Relaxed point defects in MgGeO3 (Cmcm)

Each is one defect in a periodic cell, named by the atoms that it adds and removes. Nearby atoms may have rearranged, and its site needn't be the most stable one. Unless it was free, the lattice is the bulk crystal's, which may come from another functional.

One interstitial Be atom (BeGe24Mg24O72, charge +2), loosely relaxed in r2SCAN:
121
Lattice="8.4284 0 -6.9308 8.4284 0 6.9308 0 -9.3411 -6.9308" pbc="T T T"
O 7.04 -8.12 -10.822
O 9.841 -8.12 -10.822
O 8.441 -5.882 -9.998
Mg 7.04 -7.133 -8.791
Mg 9.843 -7.133 -8.796
O 2.822 -8.56 -8.671
O 5.633 -8.56 -8.672
O 8.442 -8.569 -8.681
O 11.25 -8.56 -8.674
Mg 4.227 -7.103 -8.654
Mg 12.655 -7.104 -8.664
O 5.611 -5.909 -7.369
O 8.44 -5.865 -7.415
O 11.271 -5.91 -7.368
Ge 6.97 -4.683 -7.104
Ge 9.912 -4.683 -7.104
Ge 5.632 -9.313 -6.932
Ge 8.443 -9.304 -6.94
Ge 11.252 -9.316 -6.935
Ge 8.442 -0.028 -6.936
O 1.414 -8.12 -6.521
O 4.222 -8.093 -6.527
O 7.04 -8.075 -6.518
O 9.845 -8.075 -6.519
O 12.66 -8.093 -6.527
O 15.469 -8.119 -6.52
O 5.652 -3.458 -6.529
O 11.231 -3.459 -6.529
O 8.439 -3.536 -6.441
Mg 8.442 -7.054 -5.203
Mg 2.843 -6.928 -5.214
Mg 5.656 -6.895 -5.198
Mg 11.228 -6.895 -5.223
Mg 14.04 -6.929 -5.199
O 1.422 -5.466 -5.203
O 4.247 -5.449 -5.202
O 7.138 -5.408 -5.202
O 9.746 -5.408 -5.206
O 12.637 -5.449 -5.203
Be 8.443 -4.511 -5.204
Mg 6.971 -2.198 -5.225
Mg 9.912 -2.197 -5.21
O 8.442 -0.814 -5.206
O 8.444 -3.538 -3.964
O 4.224 -8.092 -3.887
O 7.041 -8.075 -3.893
O 9.844 -8.075 -3.893
O 12.663 -8.094 -3.889
O 5.649 -3.459 -3.876
O 11.234 -3.458 -3.876
O 2.824 -3.425 -3.904
O 14.058 -3.425 -3.905
Ge 5.632 -9.312 -3.477
Ge 8.442 -9.307 -3.471
Ge 11.254 -9.311 -3.479
Ge 1.413 -4.657 -3.51
Ge 4.203 -4.659 -3.474
Ge 12.679 -4.66 -3.473
Ge 15.469 -4.655 -3.511
Ge 5.624 -0.003 -3.469
Ge 8.44 -0.031 -3.477
Ge 11.26 0 -3.473
Ge 6.972 -4.681 -3.304
Ge 9.913 -4.682 -3.303
O 4.217 -1.229 -3.057
O 7.033 -1.248 -3.053
O 9.851 -1.247 -3.056
O 12.666 -1.227 -3.057
O 2.803 -5.881 -3.047
O 5.614 -5.91 -3.037
O 8.443 -5.867 -2.992
O 11.27 -5.909 -3.034
O 14.079 -5.882 -3.048
O 1.403 -3.829 -1.787
O 15.478 -3.828 -1.788
Mg 2.835 -2.383 -1.776
Mg 14.047 -2.384 -1.768
O 5.633 -8.559 -1.738
O 8.441 -8.568 -1.732
O 4.226 -3.876 -1.737
O 12.654 -3.875 -1.737
O 7.05 -3.829 -1.688
O 9.833 -3.828 -1.687
Mg 5.618 -2.384 -1.709
Mg 11.264 -2.381 -1.718
Mg 7.041 -7.131 -1.618
Mg 9.843 -7.131 -1.631
Mg 8.441 -2.353 -1.573
O 5.65 -5.88 -0.429
O 8.442 -5.881 -0.41
O 11.235 -5.88 -0.425
O 1.421 -1.248 -0.424
O 4.239 -1.226 -0.425
O 7.042 -1.208 -0.411
O 9.841 -1.208 -0.414
O 12.645 -1.226 -0.425
O 15.461 -1.248 -0.422
Ge 4.252 -4.655 0
Ge 7.042 -4.657 0.033
Ge 9.842 -4.656 0.033
Ge 12.633 -4.652 0.002
Ge 2.83 -0.003 -0.011
Ge 14.052 -0.003 -0.009
O 5.632 -3.425 0.431
O 8.441 -3.418 0.44
O 11.251 -3.424 0.433
Mg 8.441 -6.94 1.731
O 7.033 -5.465 1.727
Mg 4.269 -2.219 1.738
Mg 7.047 -2.194 1.715
Mg 9.838 -2.196 1.72
Mg 12.616 -2.217 1.745
O 2.85 -0.772 1.725
O 14.035 -0.771 1.726
O 5.643 -0.748 1.726
O 8.443 -0.735 1.725
O 11.242 -0.748 1.725
O 8.442 -3.418 3.014
O 7.041 -1.208 3.866
O 9.843 -1.207 3.864
Mg 8.441 -2.355 5.015

One interstitial Be atom (BeGe24Mg24O72), loosely relaxed in r2SCAN:
121
Lattice="8.4284 0 -6.9308 8.4284 0 6.9308 0 -9.3411 -6.9308" pbc="T T T"
Be 9.869 -9.21 -12.18
O 9.874 -8.272 -10.858
O 7.081 -8.145 -10.813
Ge 5.613 -9.315 -10.41
O 8.424 -5.927 -9.996
O 5.664 -8.529 -8.688
Mg 7.057 -7.073 -8.667
Mg 4.294 -7.014 -8.687
O 8.466 -8.517 -8.625
O 11.233 -8.536 -8.616
Mg 9.852 -7.058 -8.532
O 5.637 -5.885 -7.379
O 8.428 -5.914 -7.367
O 11.231 -5.884 -7.362
Ge 2.992 -9.335 -7.224
Ge 9.814 -4.67 -6.962
Ge 5.723 -9.334 -6.934
Ge 8.483 -9.336 -6.891
Ge 11.24 -9.331 -6.893
Ge 13.989 -9.336 -6.926
Ge 4.214 -4.684 -6.93
Ge 7.011 -4.674 -6.934
O 11.226 -3.401 -6.559
O 7.105 -8.104 -6.501
O 9.861 -8.083 -6.505
O 12.621 -8.091 -6.525
O 15.384 -8.139 -6.545
O 4.407 -8.045 -6.523
O 8.388 -3.504 -6.475
O 5.598 -3.446 -6.512
O 1.11 -8.13 -6.339
Mg 14.007 -6.915 -5.261
Mg 9.805 -2.382 -5.333
Mg 2.869 -6.941 -5.226
Mg 5.644 -6.947 -5.217
Mg 8.436 -6.897 -5.198
Mg 11.231 -6.873 -5.199
Mg 16.787 -6.928 -5.195
O 1.404 -5.505 -5.205
O 4.226 -5.47 -5.203
O 7.01 -5.468 -5.203
O 15.435 -5.47 -5.209
O 9.831 -5.425 -5.223
O 12.633 -5.427 -5.226
Mg 7.04 -2.224 -5.224
O 5.623 -0.791 -5.184
O 8.518 -0.787 -5.13
O 11.106 -0.853 -4.984
O 9.807 -8.068 -3.957
O 12.701 -8.075 -3.979
O 4.183 -8.17 -3.861
O 7.012 -8.105 -3.903
O 2.799 -3.459 -3.902
O 5.605 -3.438 -3.89
O 8.418 -3.425 -3.897
O 11.233 -3.419 -3.916
O 14.063 -3.434 -3.894
Ge 8.441 -9.322 -3.494
Ge 11.255 -9.283 -3.532
Ge 1.404 -4.711 -3.484
Ge 4.21 -4.678 -3.473
Ge 7.023 -4.663 -3.482
Ge 15.441 -4.682 -3.477
Ge 9.833 -4.624 -3.486
Ge 12.639 -4.63 -3.496
Ge 8.383 -0.065 -3.309
Ge 11.294 -0.111 -3.281
O 2.81 -5.932 -3.057
O 5.617 -5.901 -3.053
O 8.437 -5.882 -3.075
O 11.232 -5.861 -3.089
O 14.033 -5.891 -3.067
O 6.975 -1.252 -3.017
O 12.716 -1.277 -2.963
O 4.189 -1.182 -3.047
O 9.777 -1.256 -2.841
O 11.288 -8.35 -1.928
Mg 9.832 -7.011 -1.908
O 8.437 -8.484 -1.794
Mg 4.223 -7.088 -1.786
O 1.392 -3.918 -1.76
Mg 5.619 -2.425 -1.79
O 5.608 -8.551 -1.744
Mg 6.998 -7.074 -1.721
O 4.196 -3.882 -1.75
O 7.019 -3.888 -1.745
O 9.832 -3.91 -1.725
O 12.633 -3.897 -1.735
O 15.447 -3.895 -1.743
Mg 2.759 -2.414 -1.735
Mg 14.038 -2.429 -1.702
Mg 8.439 -2.453 -1.631
Mg 11.223 -2.468 -1.586
O 1.021 -1.429 -0.52
O 4.509 -1.323 -0.473
O 5.603 -5.908 -0.438
O 8.405 -5.904 -0.447
O 11.237 -5.937 -0.417
O 7.139 -1.218 -0.406
O 12.598 -1.235 -0.391
O 15.315 -1.237 -0.409
O 9.868 -1.238 -0.336
Ge 4.217 -4.655 -0.023
Ge 7.016 -4.68 -0.012
Ge 9.825 -4.715 0.004
O 5.639 -3.467 0.423
O 8.437 -3.462 0.416
O 11.228 -3.466 0.414
Mg 4.187 -2.187 1.647
Mg 7.021 -2.26 1.721
Mg 9.848 -2.252 1.747
O 11.255 -0.781 1.736
Mg 12.659 -2.252 1.754
O 5.635 -0.792 1.752
O 8.442 -0.797 1.751
O 8.435 -3.454 3.039
Ge 5.641 -0.007 3.47
O 7.068 -1.217 3.903
O 9.875 -1.174 3.861
Mg 8.413 -2.456 5.053
Ge 8.332 -0.04 6.751
